Relaxed structures from a DFT study of these cases:
- (dimethylamino)trimethylsilane adsorbed on Si(100)-(2×1), with one Cl on each dimer atom
- the reaction Cl* + SiMe3(NMe2) → NMe2* + SiMe3Cl (SiMe3(NMe2) = (dimethylamino)trimethylsilane) on Si(100)-(2×1), with one Cl on each dimer atom

They can include metastable forms and reference structures, such as a clean host or a free molecule. Learned potentials proposed many of the starting structures, and made any amorphous part.

A slab (C5Cl8H31NSi57), relaxed in r2SCAN+rVV10 with the first 32 atoms held:
102
Lattice="10.8715 0 0 0 10.8715 0 0 0 32.5" pbc="T T F"
H 0.805 0.805 6.004
H 6.24 0.804 6
H 1.913 1.913 6.004
H 7.35 1.914 6
H 3.523 3.523 6.004
H 8.958 3.522 6
H 4.63 4.63 6.004
H 10.068 4.632 6
H 0.804 6.24 6
H 6.241 6.241 6.004
H 7.348 7.348 6.004
H 1.914 7.35 6
H 3.522 8.958 6
H 8.959 8.959 6.004
H 4.632 10.068 6
H 10.066 10.066 6.004
Si 0 0 6.927
Si 5.436 0 6.927
Si 2.718 2.718 6.927
Si 8.154 2.718 6.927
Si 0 5.436 6.927
Si 5.436 5.436 6.927
Si 2.718 8.154 6.927
Si 8.154 8.154 6.927
Si 4.077 1.359 8.286
Si 9.513 1.359 8.286
Si 1.359 4.077 8.286
Si 6.795 4.077 8.286
Si 4.077 6.795 8.286
Si 9.513 6.795 8.286
Si 1.359 9.513 8.286
Si 6.795 9.513 8.286
Si 8.132 0.022 9.644
Si 5.457 2.697 9.642
Si 10.85 2.74 9.643
Si 8.176 5.414 9.641
Si 2.696 5.458 9.643
Si 0.022 8.133 9.643
Si 5.414 8.176 9.643
Si 2.739 10.85 9.642
Si 1.359 1.359 10.922
Si 4.077 4.077 10.922
Si 6.795 6.794 10.921
Si 9.513 9.513 10.924
Si 6.794 1.361 11.077
Si 9.513 4.079 11.077
Si 1.358 6.796 11.078
Si 4.075 9.513 11.076
Si 0.001 0.001 12.245
Si 2.718 2.718 12.245
Si 5.436 5.436 12.244
Si 8.153 8.151 12.243
Si 5.433 0.001 12.471
Si 8.153 2.721 12.472
Si 10.87 5.438 12.475
Si 2.716 8.156 12.475
Si 9.577 1.296 13.72
Si 4.011 1.424 13.727
Si 1.425 4.013 13.724
Si 6.73 4.146 13.726
Si 4.141 6.73 13.723
Si 9.447 6.862 13.729
Si 6.859 9.449 13.716
Si 1.293 9.579 13.73
Si 2.212 0.507 14.942
Si 0.501 2.217 14.934
Si 4.933 3.222 14.936
Si 3.222 4.933 14.937
Si 7.647 5.945 14.941
Si 5.937 7.656 14.932
Si 10.36 8.666 14.938
Si 8.649 10.374 14.931
Cl 2.699 0.024 16.886
Cl -0.001 2.717 16.869
Cl 5.438 2.716 16.869
Cl 2.723 5.431 16.873
Cl 8.131 5.45 16.881
Cl 5.431 8.162 16.866
Cl 10.841 8.188 16.885
Cl 8.152 10.852 16.87
H 8.229 2.669 18.391
H 10.434 0.282 18.911
H 5.644 10.698 18.854
H 7.317 8.922 19.134
C 8.275 2.816 19.471
H 5.919 1.392 19.623
C 6.083 0.319 19.732
H 9.066 3.543 19.676
N 7.496 0.022 19.831
H 7.333 3.271 19.789
C 10.356 0.605 19.952
H 8.816 9.27 19.997
C 7.745 9.475 19.979
H 0.209 1.41 20.104
Si 8.638 1.214 20.366
H 10.665 10.644 20.588
H 5.52 10.851 20.615
H 7.3 9.064 20.899
C 8.539 1.531 22.212
H 7.549 1.892 22.501
H 9.267 2.285 22.527
H 8.74 0.621 22.784

A slab (C5Cl8H31NSi57), relaxed in r2SCAN+rVV10 with the first 32 atoms held:
102
Lattice="10.8715 0 0 0 10.8715 0 0 0 32.5" pbc="T T F"
H 0.805 0.805 6.004
H 6.24 0.804 6
H 1.913 1.913 6.004
H 7.35 1.914 6
H 3.523 3.523 6.004
H 8.958 3.522 6
H 4.63 4.63 6.004
H 10.068 4.632 6
H 0.804 6.24 6
H 6.241 6.241 6.004
H 7.348 7.348 6.004
H 1.914 7.35 6
H 3.522 8.958 6
H 8.959 8.959 6.004
H 4.632 10.068 6
H 10.066 10.066 6.004
Si 0 0 6.927
Si 5.436 0 6.927
Si 2.718 2.718 6.927
Si 8.154 2.718 6.927
Si 0 5.436 6.927
Si 5.436 5.436 6.927
Si 2.718 8.154 6.927
Si 8.154 8.154 6.927
Si 4.077 1.359 8.286
Si 9.513 1.359 8.286
Si 1.359 4.077 8.286
Si 6.795 4.077 8.286
Si 4.077 6.795 8.286
Si 9.513 6.795 8.286
Si 1.359 9.513 8.286
Si 6.795 9.513 8.286
Si 8.132 0.022 9.642
Si 5.458 2.696 9.641
Si 10.85 2.74 9.644
Si 8.176 5.414 9.643
Si 2.696 5.458 9.642
Si 0.022 8.132 9.642
Si 5.414 8.175 9.644
Si 2.739 10.851 9.644
Si 1.358 1.36 10.925
Si 4.076 4.076 10.92
Si 6.795 6.794 10.924
Si 9.514 9.513 10.92
Si 6.795 1.359 11.075
Si 9.513 4.077 11.079
Si 1.359 6.795 11.075
Si 4.076 9.513 11.077
Si 10.869 0 12.246
Si 2.718 2.721 12.246
Si 5.434 5.433 12.242
Si 8.157 8.155 12.242
Si 5.436 0.002 12.472
Si 8.153 2.716 12.475
Si 0.002 5.437 12.474
Si 2.716 8.153 12.472
Si 9.575 1.292 13.729
Si 4.013 1.427 13.724
Si 1.426 4.014 13.729
Si 6.727 4.14 13.724
Si 4.141 6.729 13.719
Si 9.45 6.862 13.724
Si 6.861 9.448 13.719
Si 1.291 9.577 13.724
Si 2.214 0.504 14.93
Si 0.503 2.214 14.937
Si 4.931 3.222 14.943
Si 3.224 4.937 14.942
Si 7.647 5.942 14.926
Si 5.937 7.652 14.926
Si 10.366 8.658 14.943
Si 8.652 10.366 14.941
Cl 2.714 0.004 16.864
Cl 0.012 2.705 16.877
Cl 5.42 2.721 16.881
Cl 2.739 5.447 16.879
Cl 8.142 5.448 16.866
Cl 5.469 8.118 16.874
Cl 10.868 8.169 16.88
Cl 8.141 10.852 16.879
H 2.904 8.303 18.544
H 5.242 10.685 18.607
H 5.876 5.999 19.088
H 7.572 7.752 19.07
C 2.813 8.535 19.608
H 4.141 0.589 19.748
H 2.067 9.328 19.713
C 4.965 10.746 19.662
H 7.235 9.299 19.848
H 4.327 6.292 19.882
C 5.396 6.497 19.94
N 5.651 7.921 19.9
C 7.066 8.225 19.922
H 2.411 7.651 20.111
H 5.812 0.296 20.209
Si 4.445 9.083 20.344
H 7.56 7.864 20.837
H 5.784 6.027 20.857
C 4.231 9.239 22.2
H 3.46 9.97 22.457
H 3.94 8.284 22.644
H 5.16 9.556 22.68

A slab (C5Cl8H31NSi57), relaxed in r2SCAN+rVV10 with the first 32 atoms held:
102
Lattice="10.8715 0 0 0 10.8715 0 0 0 32.5" pbc="T T F"
H 0.805 0.805 6.004
H 6.24 0.804 6
H 1.913 1.913 6.004
H 7.35 1.914 6
H 3.523 3.523 6.004
H 8.958 3.522 6
H 4.63 4.63 6.004
H 10.068 4.632 6
H 0.804 6.24 6
H 6.241 6.241 6.004
H 7.348 7.348 6.004
H 1.914 7.35 6
H 3.522 8.958 6
H 8.959 8.959 6.004
H 4.632 10.068 6
H 10.066 10.066 6.004
Si 0 0 6.927
Si 5.436 0 6.927
Si 2.718 2.718 6.927
Si 8.154 2.718 6.927
Si 0 5.436 6.927
Si 5.436 5.436 6.927
Si 2.718 8.154 6.927
Si 8.154 8.154 6.927
Si 4.077 1.359 8.286
Si 9.513 1.359 8.286
Si 1.359 4.077 8.286
Si 6.795 4.077 8.286
Si 4.077 6.795 8.286
Si 9.513 6.795 8.286
Si 1.359 9.513 8.286
Si 6.795 9.513 8.286
Si 8.131 0.022 9.641
Si 5.457 2.697 9.642
Si 10.85 2.74 9.643
Si 8.175 5.415 9.644
Si 2.696 5.459 9.641
Si 0.022 8.132 9.642
Si 5.415 8.175 9.644
Si 2.74 10.85 9.644
Si 1.358 1.36 10.923
Si 4.078 4.079 10.92
Si 6.795 6.795 10.927
Si 9.51 9.512 10.92
Si 6.795 1.359 11.075
Si 9.512 4.077 11.078
Si 1.359 6.795 11.075
Si 4.078 9.512 11.077
Si 10.868 -0.001 12.24
Si 2.719 2.722 12.24
Si 5.435 5.434 12.248
Si 8.155 8.155 12.248
Si 5.438 0 12.472
Si 8.152 2.717 12.474
Si 0.001 5.438 12.474
Si 2.718 8.152 12.472
Si 9.576 1.292 13.723
Si 4.012 1.426 13.716
Si 1.426 4.014 13.723
Si 6.728 4.14 13.729
Si 4.141 6.728 13.729
Si 9.45 6.861 13.729
Si 6.862 9.449 13.729
Si 1.292 9.578 13.716
Si 2.216 0.502 14.923
Si 0.506 2.212 14.926
Si 4.93 3.216 14.94
Si 3.222 4.93 14.944
Si 7.651 5.939 14.938
Si 5.941 7.649 14.937
Si 10.374 8.66 14.94
Si 8.66 10.368 14.944
Cl 2.694 0.022 16.865
Cl 0.012 2.706 16.865
Cl 5.415 2.705 16.877
Cl 2.73 5.416 16.885
Cl 8.144 5.445 16.877
Cl 5.447 8.143 16.877
Cl 0.014 8.175 16.877
Cl 8.173 10.861 16.884
H 0.26 0.115 18.683
H 2.612 2.451 18.717
H 3.261 8.578 18.925
H 4.984 10.315 18.916
C 0.249 0.273 19.763
H 4.694 0.954 19.78
C 2.43 2.447 19.794
H 1.738 8.872 19.766
C 2.813 9.051 19.809
N 3.094 10.471 19.82
C 4.514 10.751 19.807
H 10.404 1.071 19.974
H 1.625 3.16 19.995
H 10.735 10.237 20.233
H 3.325 2.828 20.29
Si 1.937 0.751 20.411
H 3.21 8.531 20.695
H 5.034 10.34 20.686
C 1.863 0.796 22.284
H 1.128 1.523 22.639
H 2.83 1.069 22.713
H 1.584 10.692 22.692

A slab (C5Cl8H31NSi57), relaxed in r2SCAN+rVV10 with the first 32 atoms held:
102
Lattice="10.8715 0 0 0 10.8715 0 0 0 32.5" pbc="T T F"
H 0.805 0.805 6.004
H 6.24 0.804 6
H 1.913 1.913 6.004
H 7.35 1.914 6
H 3.523 3.523 6.004
H 8.958 3.522 6
H 4.63 4.63 6.004
H 10.068 4.632 6
H 0.804 6.24 6
H 6.241 6.241 6.004
H 7.348 7.348 6.004
H 1.914 7.35 6
H 3.522 8.958 6
H 8.959 8.959 6.004
H 4.632 10.068 6
H 10.066 10.066 6.004
Si 0 0 6.927
Si 5.436 0 6.927
Si 2.718 2.718 6.927
Si 8.154 2.718 6.927
Si 0 5.436 6.927
Si 5.436 5.436 6.927
Si 2.718 8.154 6.927
Si 8.154 8.154 6.927
Si 4.077 1.359 8.286
Si 9.513 1.359 8.286
Si 1.359 4.077 8.286
Si 6.795 4.077 8.286
Si 4.077 6.795 8.286
Si 9.513 6.795 8.286
Si 1.359 9.513 8.286
Si 6.795 9.513 8.286
Si 8.132 0.022 9.644
Si 5.458 2.696 9.643
Si 10.85 2.74 9.642
Si 8.176 5.415 9.641
Si 2.696 5.458 9.643
Si 0.021 8.133 9.644
Si 5.414 8.176 9.642
Si 2.74 10.85 9.641
Si 1.358 1.357 10.92
Si 4.077 4.076 10.923
Si 6.796 6.795 10.92
Si 9.512 9.513 10.926
Si 6.794 1.359 11.078
Si 9.512 4.077 11.075
Si 1.358 6.796 11.077
Si 4.076 9.513 11.076
Si 0 0.002 12.246
Si 2.716 2.715 12.241
Si 5.438 5.437 12.241
Si 8.151 8.153 12.247
Si 5.434 -0.001 12.475
Si 8.154 2.72 12.474
Si 10.869 5.436 12.472
Si 2.718 8.156 12.472
Si 9.578 1.297 13.726
Si 4.009 1.424 13.724
Si 1.424 4.011 13.716
Si 6.73 4.144 13.724
Si 4.142 6.73 13.717
Si 9.445 6.859 13.728
Si 6.856 9.446 13.729
Si 1.295 9.58 13.727
Si 2.213 0.507 14.942
Si 0.504 2.22 14.937
Si 4.928 3.226 14.928
Si 3.217 4.936 14.926
Si 7.647 5.94 14.943
Si 5.933 7.647 14.941
Si 10.366 8.659 14.934
Si 8.656 10.37 14.935
Cl 2.705 0.019 16.883
Cl 0.014 2.731 16.873
Cl 5.423 2.733 16.868
Cl 2.729 5.41 16.867
Cl 8.136 5.447 16.883
Cl 5.422 8.129 16.879
Cl 10.86 8.164 16.873
Cl 8.159 10.866 16.872
H 2.777 2.921 18.642
H 5.072 5.271 18.809
H 0.322 5.879 18.81
H 2.026 7.651 18.982
H 0.598 4.34 19.628
C 2.884 2.893 19.728
C 0.752 5.417 19.708
N 2.162 5.726 19.814
C 5.02 5.099 19.886
C 2.41 7.15 19.881
H 3.48 7.355 19.938
H 3.683 2.184 19.963
H 1.961 2.485 20.147
H 5.74 4.313 20.132
Si 3.309 4.574 20.427
H 5.357 6.008 20.39
H 0.175 5.782 20.572
H 1.925 7.622 20.75
C 3.284 4.465 22.299
H 4.016 3.74 22.666
H 2.302 4.157 22.667
H 3.519 5.429 22.758

A slab (C5Cl8H31NSi57), relaxed in r2SCAN+rVV10 with the first 32 atoms held:
102
Lattice="10.8715 0 0 0 10.8715 0 0 0 32.5" pbc="T T F"
H 0.805 0.805 6.004
H 6.24 0.804 6
H 1.913 1.913 6.004
H 7.35 1.914 6
H 3.523 3.523 6.004
H 8.958 3.522 6
H 4.63 4.63 6.004
H 10.068 4.632 6
H 0.804 6.24 6
H 6.241 6.241 6.004
H 7.348 7.348 6.004
H 1.914 7.35 6
H 3.522 8.958 6
H 8.959 8.959 6.004
H 4.632 10.068 6
H 10.066 10.066 6.004
Si 0 0 6.927
Si 5.436 0 6.927
Si 2.718 2.718 6.927
Si 8.154 2.718 6.927
Si 0 5.436 6.927
Si 5.436 5.436 6.927
Si 2.718 8.154 6.927
Si 8.154 8.154 6.927
Si 4.077 1.359 8.286
Si 9.513 1.359 8.286
Si 1.359 4.077 8.286
Si 6.795 4.077 8.286
Si 4.077 6.795 8.286
Si 9.513 6.795 8.286
Si 1.359 9.513 8.286
Si 6.795 9.513 8.286
Si 8.132 0.022 9.642
Si 5.458 2.696 9.642
Si 10.85 2.739 9.643
Si 8.176 5.414 9.643
Si 2.696 5.458 9.642
Si 0.022 8.133 9.642
Si 5.414 8.176 9.643
Si 2.74 10.85 9.643
Si 1.359 1.358 10.923
Si 4.077 4.077 10.921
Si 6.795 6.795 10.922
Si 9.513 9.514 10.921
Si 6.794 1.358 11.077
Si 9.513 4.076 11.076
Si 1.36 6.796 11.076
Si 4.077 9.513 11.078
Si 0 -0.001 12.246
Si 2.719 2.717 12.243
Si 5.435 5.436 12.243
Si 8.153 8.156 12.242
Si 5.436 0 12.476
Si 8.153 2.716 12.472
Si 0.002 5.436 12.47
Si 2.718 8.154 12.475
Si 9.577 1.292 13.726
Si 4.011 1.425 13.726
Si 1.426 4.013 13.72
Si 6.728 4.14 13.721
Si 4.142 6.729 13.725
Si 9.45 6.862 13.718
Si 6.861 9.448 13.727
Si 1.294 9.578 13.728
Si 2.212 0.506 14.939
Si 0.503 2.218 14.932
Si 4.93 3.223 14.938
Si 3.22 4.934 14.938
Si 7.652 5.94 14.923
Si 5.941 7.648 14.937
Si 10.369 8.653 14.94
Si 8.66 10.365 14.941
Cl 2.701 0.013 16.878
Cl 0.006 2.73 16.863
Cl 5.426 2.728 16.874
Cl 2.712 5.427 16.87
Cl 8.159 5.436 16.855
Cl 5.454 8.134 16.878
Cl 10.86 8.144 16.874
Cl 8.171 10.859 16.879
H 8.196 2.639 18.32
H 10.71 5.348 18.493
H 7.326 3.801 19.334
H 10.196 1.445 19.371
C 7.924 2.889 19.357
H 1.038 4.468 19.439
C 0.216 5.187 19.506
H 7.28 2.078 19.726
H 7.96 6.059 19.713
H 0.638 6.135 19.856
N 9.079 3.048 20.211
C 9.837 1.821 20.341
Si 9.743 4.579 20.667
C 8.363 5.84 20.703
H 9.221 1.029 20.788
H 10.706 1.967 20.984
H 8.746 6.78 21.108
H 7.538 5.515 21.341
H 0.491 3.749 22.385
C 10.503 4.422 22.369
H 10.857 5.398 22.711
H 9.776 4.055 23.097

A slab (C5Cl8H31NSi57), relaxed in r2SCAN+rVV10 with the first 32 atoms held:
102
Lattice="10.8715 0 0 0 10.8715 0 0 0 32.5" pbc="T T F"
H 0.805 0.805 6.004
H 6.24 0.804 6
H 1.913 1.913 6.004
H 7.35 1.914 6
H 3.523 3.523 6.004
H 8.958 3.522 6
H 4.63 4.63 6.004
H 10.068 4.632 6
H 0.804 6.24 6
H 6.241 6.241 6.004
H 7.348 7.348 6.004
H 1.914 7.35 6
H 3.522 8.958 6
H 8.959 8.959 6.004
H 4.632 10.068 6
H 10.066 10.066 6.004
Si 0 0 6.927
Si 5.436 0 6.927
Si 2.718 2.718 6.927
Si 8.154 2.718 6.927
Si 0 5.436 6.927
Si 5.436 5.436 6.927
Si 2.718 8.154 6.927
Si 8.154 8.154 6.927
Si 4.077 1.359 8.286
Si 9.513 1.359 8.286
Si 1.359 4.077 8.286
Si 6.795 4.077 8.286
Si 4.077 6.795 8.286
Si 9.513 6.795 8.286
Si 1.359 9.513 8.286
Si 6.795 9.513 8.286
Si 8.132 0.022 9.644
Si 5.458 2.696 9.643
Si 10.85 2.74 9.642
Si 8.176 5.414 9.642
Si 2.697 5.457 9.644
Si 0.021 8.133 9.644
Si 5.414 8.175 9.642
Si 2.74 10.849 9.642
Si 1.359 1.358 10.92
Si 4.078 4.076 10.924
Si 6.796 6.795 10.92
Si 9.512 9.513 10.925
Si 6.795 1.359 11.079
Si 9.513 4.077 11.075
Si 1.359 6.795 11.077
Si 4.077 9.512 11.075
Si 0.001 0.003 12.246
Si 2.717 2.715 12.243
Si 5.439 5.437 12.243
Si 8.151 8.154 12.246
Si 8.156 2.719 12.474
Si -0.001 5.435 12.473
Si 2.719 8.155 12.473
Si 5.435 10.869 12.474
Si 9.579 1.296 13.729
Si 4.01 1.421 13.724
Si 1.425 4.011 13.721
Si 6.733 4.144 13.723
Si 4.143 6.729 13.721
Si 9.445 6.858 13.724
Si 6.857 9.446 13.729
Si 1.295 9.58 13.724
Si 2.214 0.504 14.944
Si 0.506 2.219 14.941
Si 4.932 3.222 14.926
Si 3.223 4.931 14.929
Si 7.649 5.94 14.943
Si 5.935 7.647 14.942
Si 10.367 8.658 14.929
Si 8.657 10.368 14.937
Cl 2.701 0.003 16.882
Cl 0.017 2.727 16.878
Cl 5.429 2.727 16.865
Cl 2.76 5.387 16.881
Cl 8.152 5.45 16.88
Cl 5.425 8.132 16.881
Cl 10.867 8.161 16.864
Cl 8.166 10.859 16.877
H 0.141 5.573 18.494
H 2.492 7.941 18.643
H 3.119 3.233 19.097
H 4.817 4.968 19.175
C 0.027 5.792 19.558
H 10.158 6.59 19.655
C 2.19 7.989 19.692
H 1.522 3.537 19.782
H 1.369 8.706 19.769
C 2.586 3.733 19.917
N 2.854 5.156 19.898
H 4.45 6.519 19.931
H 10.479 4.906 20.041
C 4.269 5.446 19.997
Si 1.645 6.318 20.336
H 3.026 8.397 20.265
H 2.906 3.257 20.856
H 4.707 5.082 20.94
C 1.397 6.447 22.191
H 0.629 7.184 22.443
H 1.084 5.489 22.614
H 2.319 6.745 22.695

A slab (C2Cl7H22NSi56), relaxed in r2SCAN+rVV10 with the first 32 atoms held:
88
Lattice="10.8715 0 0 0 10.8715 0 0 0 32.5" pbc="T T F"
H 0.805 0.805 6.004
H 6.24 0.804 6
H 1.913 1.913 6.004
H 7.35 1.914 6
H 3.523 3.523 6.004
H 8.958 3.522 6
H 4.63 4.63 6.004
H 10.068 4.632 6
H 0.804 6.24 6
H 6.241 6.241 6.004
H 1.914 7.35 6
H 7.348 7.348 6.004
H 3.522 8.958 6
H 8.959 8.959 6.004
H 4.632 10.068 6
H 10.066 10.066 6.004
Si 0 0 6.927
Si 5.436 0 6.927
Si 2.718 2.718 6.927
Si 8.154 2.718 6.927
Si 0 5.436 6.927
Si 5.436 5.436 6.927
Si 2.718 8.154 6.927
Si 8.154 8.154 6.927
Si 4.077 1.359 8.286
Si 9.513 1.359 8.286
Si 1.359 4.077 8.286
Si 6.795 4.077 8.286
Si 4.077 6.795 8.286
Si 9.513 6.795 8.286
Si 1.359 9.513 8.286
Si 6.795 9.513 8.286
Si 8.126 0.027 9.643
Si 5.457 2.696 9.644
Si 10.852 2.737 9.643
Si 8.172 5.415 9.642
Si 2.701 5.452 9.643
Si 0.02 8.133 9.64
Si 5.416 8.177 9.645
Si 2.742 10.85 9.641
Si 1.366 1.358 10.923
Si 4.08 4.072 10.931
Si 6.788 6.789 10.927
Si 9.507 9.515 10.914
Si 6.791 1.362 11.086
Si 9.501 4.066 11.071
Si 1.362 6.795 11.066
Si 4.088 9.527 11.078
Si 10.866 0.002 12.233
Si 8.148 8.158 12.237
Si 2.731 2.703 12.256
Si 5.441 5.423 12.259
Si 10.868 5.427 12.444
Si 5.432 0.018 12.501
Si 8.135 2.727 12.488
Si 2.728 8.16 12.451
Si 9.572 1.294 13.719
Si 1.418 4.011 13.693
Si 4.14 6.741 13.711
Si 9.449 6.846 13.69
Si 6.865 9.451 13.737
Si 1.302 9.576 13.693
Si 4.02 1.447 13.787
Si 6.693 4.119 13.771
Si 2.186 0.499 14.928
Si 0.495 2.224 14.919
Si 3.177 4.971 14.915
Si 7.661 5.933 14.911
Si 5.945 7.642 14.929
Si 10.399 8.621 14.892
Si 8.708 10.33 14.92
Si 4.875 3.248 15.077
H 5.439 0.804 16.425
N 5.102 2.866 16.725
Cl 8.232 5.477 16.846
Cl 2.469 5.575 16.764
Cl 10.867 8.133 16.836
Cl 10.869 2.722 16.858
Cl 5.443 8.129 16.876
Cl 8.392 10.698 16.927
Cl 2.542 10.819 16.887
C 5.512 1.56 17.208
H 5.088 4.886 17.353
H 6.546 1.589 17.56
C 5.241 3.886 17.756
H 4.871 1.246 18.038
H 6.244 3.852 18.192
H 4.506 3.723 18.551
